Relaxed surfaces of YRh (Pm-3m)

Miller indices refer to the conventional cell with roughly a = 3.4 Å. A slab's termination, or an adsorbate's site, needn't be the most stable one. Unless it was free, the lattice is the bulk crystal's, which may come from another functional.

A (110) slab (7 Rh and 7 Y atoms), relaxed in LDA:
14
Lattice="3.3506 0 0 0 4.7384 0 0 0 29.5153" pbc="T T F"
Y 0 2.369 7.581
Rh 1.675 0 7.867
Y 0 0 10.02
Rh 1.675 2.369 9.956
Rh 1.675 0 12.417
Y 0 2.369 12.372
Y 0 0 14.758
Rh 1.675 2.369 14.758
Rh 1.675 0 17.098
Y 0 2.369 17.143
Y 0 0 19.495
Rh 1.675 2.369 19.559
Rh 1.675 0 21.648
Y 0 2.369 21.934

A (211) slab (22 Rh and 22 Y atoms), relaxed in LDA:
44
Lattice="5.8034 0 0 0 9.4768 0 0 0 30.3465" pbc="T T F"
Y 4.213 9.475 7.766
Rh 1.427 9.475 8.131
Y 2.039 2.466 8.935
Y 2.037 7.004 8.93
Rh 4.913 2.169 9.23
Rh 4.921 7.3 9.231
Y 5.579 4.733 10.179
Rh 3.042 0 10.427
Y 0.16 0.001 10.526
Rh 2.729 4.734 10.455
Rh 0.983 2.431 11.73
Rh 0.99 7.046 11.723
Y 3.86 2.366 11.767
Y 3.856 7.109 11.752
Y 1.88 4.736 13.073
Rh 4.816 4.733 13.09
Y 1.973 0.001 13.167
Rh 4.842 0.007 13.177
Y 0.013 2.379 14.501
Rh 2.903 2.371 14.505
Rh 2.899 7.104 14.504
Y 5.79 7.097 14.455
Rh 0.97 0.004 15.842
Rh 0.966 4.737 15.841
Y 3.856 4.728 15.846
Y 3.883 0.01 15.892
Y 1.896 7.106 17.179
Rh 4.831 7.101 17.17
Y 1.989 2.371 17.273
Rh 4.856 2.374 17.256
Rh 2.879 0.062 18.624
Y 0.008 4.742 18.579
Rh 2.886 4.677 18.617
Y 0.013 9.475 18.595
Y 3.709 7.107 19.82
Rh 1.14 2.374 19.892
Rh 0.827 7.108 19.919
Y 4.093 2.374 20.168
Rh 4.76 4.938 21.116
Rh 4.751 9.285 21.116
Y 1.832 0.103 21.416
Y 1.83 4.641 21.412
Rh 2.442 7.11 22.215
Y 5.459 7.11 22.58

A (221) slab (28 Rh and 28 Y atoms), relaxed in LDA:
56
Lattice="7.4921 0 0 -2.9968 8.9905 0 0 0 30.936" pbc="T T F"
Y 4.486 8.98 7.812
Rh 0.883 2.425 8.544
Rh -0.81 7.504 8.531
Y 3.161 0.987 8.674
Y 1.352 5.428 8.723
Rh 2.361 8.201 9.361
Rh 3.54 3.698 9.527
Y 4.569 6.278 9.745
Y 6.003 2.246 9.8
Rh 0.761 0.22 10.449
Rh -0.639 4.8 10.562
Y 0.037 7.531 11.03
Y 1.515 2.947 11.091
Rh 3.795 1.25 11.542
Rh 2.249 5.742 11.489
Y 3.049 8.491 12.001
Y 4.488 4.007 12.153
Rh -2.245 6.745 12.634
Rh 6.729 2.238 12.666
Y 0.02 5.009 13.25
Y 1.501 0.481 13.251
Rh 0.765 7.75 13.823
Rh 2.262 3.244 13.858
Y 4.514 1.47 14.322
Y 2.994 6.027 14.331
Rh 5.236 4.244 14.908
Rh 3.752 8.742 14.898
Y -0.003 2.502 15.469
Y -1.495 6.988 15.467
Rh 2.241 0.748 16.038
Rh 0.758 5.246 16.028
Y 3 3.463 16.605
Y 1.479 8.02 16.614
Rh 5.228 1.74 17.113
Rh 3.732 6.246 17.078
Y -0.002 0.018 17.685
Y 5.974 4.481 17.686
Rh 0.747 2.745 18.302
Rh -0.736 7.252 18.27
Y 1.506 5.483 18.783
Y 2.945 0.999 18.935
Rh 3.745 3.748 19.447
Rh 2.199 8.24 19.394
Y 4.479 6.543 19.845
Y 5.957 1.959 19.906
Rh -0.859 4.69 20.374
Rh 0.738 0.279 20.487
Y -0.009 7.244 21.136
Y 1.425 3.212 21.191
Rh 2.453 5.792 21.409
Rh 3.632 1.289 21.575
Y 4.642 4.062 22.213
Y 2.833 8.503 22.261
Rh 6.804 1.986 22.405
Rh 5.11 7.065 22.392
Y 1.507 0.51 23.124

A (111) slab (16 Rh and 16 Y atoms), relaxed in LDA:
32
Lattice="4.7384 0 0 0 8.2072 0 0 0 30.7756" pbc="T T F"
Rh 0 0.022 8.189
Y 0 2.68 8.577
Y 2.369 6.892 8.56
Rh 2.369 1.4 9.6
Rh 0 5.446 9.627
Y 2.369 4.119 10.497
Y 0 8.193 10.683
Rh 0 2.758 11.46
Rh 2.369 6.816 11.511
Y 2.369 1.393 12.473
Y 0 5.446 12.463
Rh 2.369 4.095 13.434
Rh 0 0.008 13.531
Y 0 2.736 14.424
Y 2.369 6.838 14.401
Rh 2.369 1.371 15.393
Rh 0 5.468 15.382
Y 0 0.001 16.374
Y 2.369 4.103 16.352
Rh 2.369 6.831 17.244
Rh 0 2.745 17.342
Y 2.369 1.393 18.313
Y 0 5.447 18.303
Rh 0 0.024 19.264
Rh 2.369 4.082 19.316
Y 2.369 6.853 20.093
Y 0 2.721 20.279
Rh 2.369 1.393 21.149
Rh 0 5.439 21.176
Y 2.369 4.159 22.199
Y 0 8.154 22.216
Rh 2.369 6.817 22.587
